Relaxed crystal structures

Mg3Cd(O2)F6 (R-3), relaxed in r2SCAN+rVV10:
{"group": "R-3", "cell": {"a": 7.401, "c": 8.046}, "sites": [["Cd", "3a", 0, 0, 0], ["Mg", "9e", 0.5, 0, 0], ["O", "6c", 0, 0, 0.4046], ["F", "18f", 0.2768, 0.0215, 0.8761]]}

Mg2(O2)Cl2 (P-3m1), relaxed in r2SCAN+rVV10:
{"group": "P-3m1", "cell": {"a": 3.366, "c": 9.416}, "sites": [["O", "2c", 0, 0, 0.08], ["Mg", "2d", "1/3", "2/3", 0.1773], ["Cl", "2d", "2/3", "1/3", 0.3333]]}

Mg2Cd2OF6 (Fd-3m), relaxed in r2SCAN+rVV10:
{"group": "Fd-3m", "origin": 2, "cell": {"a": 10.13}, "sites": [["Mg", "16c", 0, 0, 0], ["Cd", "16d", 0.5, 0.5, 0.5], ["F", "48f", 0.3249, 0.125, 0.125], ["O", "8b", 0.375, 0.375, 0.375]]}

Mg4Cd4O(O2)F12 (R3m), relaxed in r2SCAN+rVV10:
{"group": "R3m", "cell": {"a": 7.224, "c": 17.928}, "sites": [["Mg", "3a", 0, 0, 0], ["Mg", "9b", 0.8333, 0.1667, 0.1681], ["Cd", "3a", 0, 0, 0.5146], ["Cd", "9b", 0.1709, 0.8291, 0.3386], ["O", "3a", 0, 0, 0.3979], ["O", "3a", 0, 0, 0.3116], ["O", "3a", 0, 0, 0.6331], ["F", "9b", 0.1384, 0.8616, 0.1887], ["F", "9b", 0.8669, 0.1331, 0.0592], ["F", "9b", 0.8688, 0.1312, 0.8077], ["F", "9b", 0.1289, 0.8711, 0.9404]]}

K8Mg7InOF23 (P4mm), relaxed in r2SCAN+rVV10:
{"group": "P4mm", "cell": {"a": 8.001, "c": 7.975}, "sites": [["In", "1a", 0, 0, 0.0129], ["O", "1a", 0, 0, 0.2565], ["Mg", "1a", 0, 0, 0.4953], ["F", "1a", 0, 0, 0.7495], ["Mg", "2c", 0.5, 0, -0.0014], ["Mg", "2c", 0.5, 0, 0.5017], ["Mg", "1b", 0.5, 0.5, 0.0022], ["Mg", "1b", 0.5, 0.5, 0.4993], ["F", "2c", 0.5, 0, 0.2498], ["F", "2c", 0.5, 0, 0.7495], ["F", "1b", 0.5, 0.5, 0.2512], ["F", "1b", 0.5, 0.5, 0.7501], ["F", "4e", 0.2609, 0, 0.9842], ["F", "4e", 0.253, 0, 0.5101], ["F", "4f", 0.2503, 0.5, 0.0015], ["F", "4f", 0.2508, 0.5, 0.4998], ["K", "4d", 0.2495, 0.2495, 0.2585], ["K", "4d", 0.2541, 0.2541, 0.7447]]}

Na3Mg4CdOF11 (Pm), relaxed in r2SCAN+rVV10:
{"group": "Pm", "cell": {"a": 5.494, "b": 7.617, "c": 5.284, "beta": 89.64}, "sites": [["Cd", "1a", 0.0457, 0, 0.0008], ["Na", "1a", 0.5521, 0, 0.5059], ["O", "1a", 0.9696, 0, 0.388], ["F", "1a", 0.4745, 0, 0.0858], ["Na", "1b", 0.9459, 0.5, 0.0106], ["Na", "1b", 0.438, 0.5, 0.4822], ["F", "1b", 0.5358, 0.5, 0.8911], ["F", "1b", 0.0311, 0.5, 0.5929], ["Mg", "2c", 0.5021, 0.2556, 0.0015], ["Mg", "2c", -0.0021, 0.2452, 0.4902], ["F", "2c", 0.2899, 0.1974, 0.7134], ["F", "2c", 0.7984, 0.2026, 0.8041], ["F", "2c", 0.7, 0.3094, 0.2974], ["F", "2c", 0.21, 0.3098, 0.1988]]}

Na7Mg8CdOF23 (Pm), relaxed in r2SCAN+rVV10:
{"group": "Pm", "cell": {"a": 7.616, "b": 7.6, "c": 7.603, "beta": 91.85}, "sites": [["Cd", "1a", 0.03, 0, 0.9821], ["O", "1a", 0.1894, 0, 0.2073], ["Na", "1a", 0.5117, 0, 0.4608], ["F", "1a", 0.6806, 0, 0.7197], ["Na", "1a", 0.5182, 0, 0.9911], ["Na", "1a", 0.0397, 0, 0.47], ["F", "1a", 0.2849, 0, 0.8033], ["F", "1a", 0.7771, 0, 0.3134], ["Na", "1b", 0.4763, 0.5, 0.5249], ["Na", "1b", 0.9835, 0.5, 0.0389], ["Na", "1b", 0.4643, 0.5, 0.0245], ["Na", "1b", 0.9635, 0.5, 0.5164], ["F", "1b", 0.7204, 0.5, 0.1833], ["F", "1b", 0.2126, 0.5, 0.6804], ["F", "1b", 0.3061, 0.5, 0.2782], ["F", "1b", 0.818, 0.5, 0.7844], ["Mg", "2c", 0.2522, 0.2541, 0.7464], ["Mg", "2c", 0.7506, 0.2518, 0.2527], ["Mg", "2c", 0.2485, 0.2456, 0.247], ["Mg", "2c", 0.7469, 0.2503, 0.7496], ["F", "2c", 0.5026, 0.2113, 0.2005], ["F", "2c", -0.0019, 0.1897, 0.7114], ["F", "2c", 0.7997, 0.196, 0.0016], ["F", "2c", 0.3017, 0.2068, 0.5021], ["F", "2c", 0.502, 0.3037, 0.7997], ["F", "2c", 0.9989, 0.3045, 0.2978], ["F", "2c", 0.2021, 0.3068, 0.9917], ["F", "2c", 0.7045, 0.3031, 0.5004]]}

Na7Mg8CdOF23 (Pm), relaxed in r2SCAN:
{"group": "Pm", "cell": {"a": 5.49, "b": 15.242, "c": 5.31, "beta": 89.83}, "sites": [["Cd", "1a", 0.044, 0, 0.0044], ["Na", "1a", 0.5494, 0, 0.5123], ["O", "1a", 0.9683, 0, 0.3896], ["F", "1a", 0.4743, 0, 0.0922], ["Na", "1b", 0.0529, 0.5, 0.9855], ["Na", "1b", 0.5537, 0.5, 0.51], ["F", "1b", 0.9716, 0.5, 0.4058], ["F", "1b", 0.4689, 0.5, 0.0909], ["Na", "2c", 0.9476, 0.2525, 0.0137], ["Na", "2c", 0.4443, 0.2545, 0.485], ["F", "2c", 0.5331, 0.2514, 0.8994], ["F", "2c", 0.0312, 0.2495, 0.5952], ["Mg", "2c", 0.5015, 0.1285, 0.0066], ["Mg", "2c", 0.9981, 0.1223, 0.4932], ["Mg", "2c", 0.5008, 0.3756, -0.0026], ["Mg", "2c", 0.0002, 0.3748, 0.4993], ["F", "2c", 0.2867, 0.0983, 0.7212], ["F", "2c", 0.7954, 0.1013, 0.8056], ["F", "2c", 0.7018, 0.1568, 0.2997], ["F", "2c", 0.211, 0.1559, 0.2051], ["F", "2c", 0.2972, 0.3995, 0.6984], ["F", "2c", 0.7973, 0.4001, 0.7978], ["F", "2c", 0.705, 0.3522, 0.2964], ["F", "2c", 0.2054, 0.3512, 0.1999]]}

Na7Mg8CdOF23 (Pm), relaxed in r2SCAN+rVV10:
{"group": "Pm", "cell": {"a": 5.472, "b": 15.183, "c": 5.285, "beta": 89.83}, "sites": [["Cd", "1a", 0.045, 0, 0.0033], ["Na", "1a", 0.55, 0, 0.5126], ["O", "1a", 0.9678, 0, 0.3898], ["F", "1a", 0.4749, 0, 0.0923], ["Na", "1b", 0.0544, 0.5, 0.9851], ["Na", "1b", 0.5551, 0.5, 0.5106], ["F", "1b", 0.9708, 0.5, 0.4045], ["F", "1b", 0.4682, 0.5, 0.0925], ["Na", "2c", 0.946, 0.2525, 0.0139], ["Na", "2c", 0.4428, 0.2545, 0.4848], ["F", "2c", 0.5336, 0.2515, 0.8982], ["F", "2c", 0.0317, 0.2496, 0.5963], ["Mg", "2c", 0.5016, 0.1286, 0.0064], ["Mg", "2c", 0.998, 0.1226, 0.4932], ["Mg", "2c", 0.5006, 0.3757, -0.0024], ["Mg", "2c", 0.0001, 0.3748, 0.4993], ["F", "2c", 0.2883, 0.0983, 0.7192], ["F", "2c", 0.7963, 0.1016, 0.8064], ["F", "2c", 0.7006, 0.157, 0.3011], ["F", "2c", 0.2097, 0.1562, 0.2033], ["F", "2c", 0.2982, 0.3998, 0.697], ["F", "2c", 0.7983, 0.4005, 0.7993], ["F", "2c", 0.7037, 0.3519, 0.298], ["F", "2c", 0.2041, 0.3509, 0.1984]]}

Na7Mg8CdOF23 (P1), relaxed in r2SCAN+rVV10:
{"group": "P1", "cell": {"a": 5.462, "b": 15.205, "c": 5.305, "alpha": 90.05, "beta": 90.17, "gamma": 89.96}, "sites": [["Cd", "1a", 0.0443, 0.0093, 0.9801], ["O", "1a", 0.8047, 0.0949, 0.8061], ["Na", "1a", 0.562, 0.0073, 0.5229], ["F", "1a", 0.9748, -0.0036, 0.3964], ["F", "1a", 0.4493, -0.003, 0.1043], ["Na", "1a", 0.0526, 0.497, 0.984], ["Na", "1a", 0.5534, 0.497, 0.5121], ["F", "1a", 0.9675, 0.5005, 0.4012], ["F", "1a", 0.4689, 0.5004, 0.0945], ["Na", "1a", 0.9502, 0.2438, 0.0068], ["Na", "1a", 0.9445, 0.7457, 0.0105], ["Na", "1a", 0.45, 0.2491, 0.4875], ["Na", "1a", 0.4474, 0.7449, 0.485], ["F", "1a", 0.5263, 0.2516, 0.9074], ["F", "1a", 0.5267, 0.7492, 0.9027], ["F", "1a", 0.0375, 0.2526, 0.5898], ["F", "1a", 0.0351, 0.7489, 0.5951], ["Mg", "1a", 0.5161, 0.1258, 0.9969], ["Mg", "1a", 0.4954, 0.8725, 0.0033], ["Mg", "1a", 0.9953, 0.1273, 0.5118], ["Mg", "1a", 0.9975, 0.8719, 0.4989], ["Mg", "1a", 0.4979, 0.3752, 0.9984], ["Mg", "1a", 0.501, 0.6237, 0.998], ["Mg", "1a", -0.0015, 0.3755, 0.4962], ["Mg", "1a", 0.0021, 0.6238, 0.4976], ["F", "1a", 0.3025, 0.1017, 0.7003], ["F", "1a", 0.2898, 0.903, 0.7059], ["F", "1a", 0.7969, 0.8942, 0.8046], ["F", "1a", 0.704, 0.1502, 0.3052], ["F", "1a", 0.6973, 0.8488, 0.3035], ["F", "1a", 0.2105, 0.1468, 0.2072], ["F", "1a", 0.1955, 0.848, 0.1969], ["F", "1a", 0.2928, 0.4022, 0.6994], ["F", "1a", 0.301, 0.6002, 0.6958], ["F", "1a", 0.7917, 0.4013, 0.7944], ["F", "1a", 0.8004, 0.6013, 0.7992], ["F", "1a", 0.6976, 0.3519, 0.301], ["F", "1a", 0.7078, 0.6508, 0.2949], ["F", "1a", 0.1968, 0.3518, 0.1932], ["F", "1a", 0.2069, 0.6501, 0.2002]]}
